Relaxed structures: Fm-3m MgS(100) on P63/mmc MnTe(10-12)

6 cells of MgS(100) on 2 of MnTe(10-12), with [03-1] along [1-210]; the film is strained by +3.9% and −4.7% in the plane and +0.4% along its normal. The learned potential PET-MAD placed the film on the substrate, for up to three pairs of terminations. DFT then relaxed up to 6 Å on each side of the interface, with the rest of the substrate held and the rest of the film rigid, and the same atoms of each slab alone.

The interface (42 Mg, 40 Mn, 42 S and 40 Te atoms), relaxed in r2SCAN+rVV10:
164
Lattice="-8.2253 0 0 -4.1127 -9.6915 0 0 0 56" pbc="T T F"
Te -10.28 -6.806 7.253
Te -6.167 -6.806 7.253
Mn -8.224 -8.639 7.893
Mn -4.112 -8.639 7.893
Te -6.168 -1.223 8.017
Te -2.056 -1.223 8.017
Mn -6.171 -4.056 8.059
Mn -2.059 -4.056 8.059
Te -8.224 -4.363 9.941
Te -4.112 -4.363 9.941
Mn -10.281 -6.468 10.197
Mn -6.169 -6.468 10.197
Mn -8.223 -1.486 10.223
Mn -4.111 -1.486 10.223
Te -8.223 -8.381 10.76
Te -4.111 -8.381 10.76
Te -6.169 -1.801 12.446
Te -2.056 -1.801 12.446
Mn -10.282 -8.633 12.848
Mn -6.169 -8.633 12.848
Mn -8.225 -3.788 12.848
Mn -4.113 -3.788 12.848
Te -10.282 -5.774 13.251
Te -6.169 -5.774 13.251
Te -8.225 -8.875 14.861
Te -4.113 -8.875 14.861
Mn -8.225 -6.016 15.263
Mn -4.113 -6.016 15.263
Mn -6.169 -1.17 15.263
Mn -2.056 -1.17 15.263
Te -8.225 -3.156 15.666
Te -4.113 -3.156 15.666
Te -10.282 -6.257 17.276
Te -6.169 -6.257 17.276
Mn -8.225 -8.243 17.678
Mn -4.113 -8.243 17.678
Mn -6.169 -3.398 17.678
Mn -2.056 -3.398 17.678
Te -6.169 -0.539 18.081
Te -2.056 -0.539 18.081
Te -8.225 -3.639 19.691
Te -4.113 -3.639 19.691
Mn -10.282 -5.626 20.093
Mn -6.169 -5.626 20.093
Mn -8.225 -0.78 20.093
Mn -4.113 -0.78 20.093
Te -8.225 -7.612 20.496
Te -4.113 -7.612 20.496
Te -6.169 -1.021 22.106
Te -2.056 -1.021 22.106
Mn -10.282 -7.854 22.508
Mn -6.169 -7.854 22.508
Mn -8.225 -3.008 22.508
Mn -4.113 -3.008 22.508
Te -10.282 -4.994 22.911
Te -6.169 -4.994 22.911
Te -8.225 -8.095 24.521
Te -4.113 -8.095 24.521
Mn -8.225 -5.236 24.923
Mn -4.113 -5.236 24.923
Mn -6.169 -0.39 24.923
Mn -2.056 -0.39 24.923
Te -8.221 -2.354 25.402
Te -4.115 -2.344 25.373
Te -10.28 -5.496 26.862
Te -6.139 -5.465 26.926
Mn -8.145 -7.469 27.36
Mn -4.143 -7.475 27.423
Mn -6.157 -2.667 27.503
Mn -2.095 -2.647 27.457
Te -10.313 -9.498 27.947
Te -6.195 -9.524 28.005
Mn -10.3 -5.005 29.592
Te -8.37 -2.935 29.596
Te -4.201 -2.824 29.575
Mn -8.207 -0.106 29.926
Mn -8.341 -9.552 29.967
Mn -6.145 -4.82 30.002
Te -8.143 -6.746 30.066
Te -4.03 -6.875 30.174
S -8.677 -9.292 32.606
S -7.95 -0.939 32.658
S -6.52 -4.287 32.794
Mg -8.96 -3.475 32.912
Mg -11.091 -8.247 32.974
Mg -7.644 -6.757 32.954
Mg -5.521 -1.925 32.987
S -10.008 -5.9 33.099
Mg -4.168 -5.168 33.088
S -3.1 -2.702 33.066
S -5.318 -7.578 33.221
Mg -2.143 -0.286 33.169
Mg -8.659 -9.16 35.647
S -11.024 -8.368 35.59
S -7.656 -6.75 35.618
Mg -10.01 -5.898 35.604
Mg -6.583 -4.323 35.568
S -8.908 -3.446 35.569
Mg -3.141 -2.714 35.583
S -5.572 -1.872 35.563
Mg -7.944 -1.048 35.601
Mg -5.236 -7.535 35.663
S -4.203 -5.105 35.659
S -2.157 -0.293 35.661
S -8.644 -9.152 38.217
Mg -11.043 -8.344 38.217
S -5.217 -7.537 38.217
Mg -7.616 -6.729 38.217
S -10.015 -5.921 38.217
Mg -4.189 -5.114 38.217
S -6.588 -4.306 38.217
Mg -8.987 -3.499 38.217
S -3.16 -2.691 38.217
Mg -5.559 -1.883 38.217
S -7.958 -1.076 38.217
Mg -2.132 -0.268 38.217
Mg -8.644 -9.152 40.816
S -11.043 -8.344 40.816
Mg -5.217 -7.537 40.816
S -7.616 -6.729 40.816
Mg -10.015 -5.921 40.816
S -4.189 -5.114 40.816
Mg -6.588 -4.306 40.816
S -8.987 -3.499 40.816
Mg -3.16 -2.691 40.816
S -5.559 -1.883 40.816
Mg -7.958 -1.076 40.816
S -2.132 -0.268 40.816
S -8.644 -9.152 43.416
Mg -11.043 -8.344 43.416
S -5.217 -7.537 43.416
Mg -7.616 -6.729 43.416
S -10.015 -5.921 43.416
Mg -4.189 -5.114 43.416
S -6.588 -4.306 43.416
Mg -8.987 -3.499 43.416
S -3.16 -2.691 43.416
Mg -5.559 -1.883 43.416
S -7.958 -1.076 43.416
Mg -2.132 -0.268 43.416
S -11.044 -8.348 45.984
S -7.616 -6.733 45.984
S -4.189 -5.117 45.984
S -8.987 -3.502 45.984
S -5.56 -1.887 45.984
S -2.133 -0.272 45.984
Mg -8.643 -9.151 46.065
Mg -5.216 -7.536 46.065
Mg -10.014 -5.92 46.065
Mg -6.587 -4.305 46.065
Mg -3.16 -2.69 46.065
Mg -7.958 -1.075 46.065
Mg -11.044 -8.344 48.492
Mg -7.617 -6.729 48.492
Mg -4.19 -5.114 48.492
Mg -8.988 -3.499 48.492
Mg -5.561 -1.883 48.492
Mg -2.133 -0.268 48.492
S -8.645 -9.155 48.68
S -5.218 -7.54 48.68
S -10.016 -5.925 48.68
S -6.589 -4.31 48.68
S -3.162 -2.694 48.68
S -7.96 -1.079 48.68

The strained slab of Fm-3m MgS(100) alone (42 Mg and 42 S atoms), relaxed in r2SCAN+rVV10:
84
Lattice="-8.2253 0 0 -4.1127 -9.6915 0 0 0 28.8" pbc="T T F"
S -8.644 -9.155 6.524
S -5.217 -7.539 6.524
S -10.015 -5.924 6.524
S -6.588 -4.309 6.524
S -3.161 -2.693 6.524
S -7.959 -1.078 6.524
Mg -11.043 -8.346 6.715
Mg -7.616 -6.731 6.715
Mg -4.189 -5.115 6.715
Mg -8.987 -3.5 6.715
Mg -5.56 -1.885 6.715
Mg -2.132 -0.27 6.715
Mg -8.643 -9.152 9.154
S -11.043 -8.345 9.22
Mg -5.216 -7.537 9.154
S -7.615 -6.73 9.22
Mg -10.014 -5.922 9.154
S -4.188 -5.114 9.22
Mg -6.587 -4.306 9.154
S -8.986 -3.499 9.22
Mg -3.16 -2.691 9.154
S -5.559 -1.884 9.22
Mg -7.958 -1.076 9.154
S -2.132 -0.269 9.22
S -8.642 -9.149 11.8
Mg -11.041 -8.341 11.8
S -5.215 -7.533 11.8
Mg -7.614 -6.726 11.8
S -10.013 -5.918 11.8
Mg -4.187 -5.111 11.8
S -6.586 -4.303 11.8
Mg -8.985 -3.495 11.8
S -3.159 -2.688 11.8
Mg -5.558 -1.88 11.8
S -7.957 -1.072 11.8
Mg -2.13 -0.265 11.8
Mg -8.642 -9.149 14.4
S -11.041 -8.341 14.4
Mg -5.215 -7.533 14.4
S -7.614 -6.726 14.4
Mg -10.013 -5.918 14.4
S -4.187 -5.111 14.4
Mg -6.586 -4.303 14.4
S -8.985 -3.495 14.4
Mg -3.159 -2.688 14.4
S -5.558 -1.88 14.4
Mg -7.957 -1.072 14.4
S -2.13 -0.265 14.4
S -8.642 -9.149 17
Mg -11.041 -8.341 17
S -5.215 -7.533 17
Mg -7.614 -6.726 17
S -10.013 -5.918 17
Mg -4.187 -5.111 17
S -6.586 -4.303 17
Mg -8.985 -3.495 17
S -3.159 -2.688 17
Mg -5.558 -1.88 17
S -7.957 -1.072 17
Mg -2.13 -0.265 17
Mg -8.642 -9.148 19.649
S -11.042 -8.345 19.567
Mg -5.214 -7.532 19.649
S -7.615 -6.729 19.567
Mg -10.013 -5.917 19.649
S -4.187 -5.114 19.567
Mg -6.585 -4.302 19.649
S -8.986 -3.499 19.567
Mg -3.158 -2.687 19.649
S -5.558 -1.884 19.567
Mg -7.956 -1.071 19.649
S -2.131 -0.268 19.567
Mg -11.042 -8.341 22.076
Mg -7.615 -6.726 22.076
Mg -4.188 -5.111 22.076
Mg -8.986 -3.495 22.076
Mg -5.559 -1.88 22.076
Mg -2.131 -0.265 22.076
S -8.643 -9.152 22.263
S -5.216 -7.537 22.263
S -10.014 -5.922 22.263
S -6.587 -4.306 22.263
S -3.16 -2.691 22.263
S -7.958 -1.076 22.263
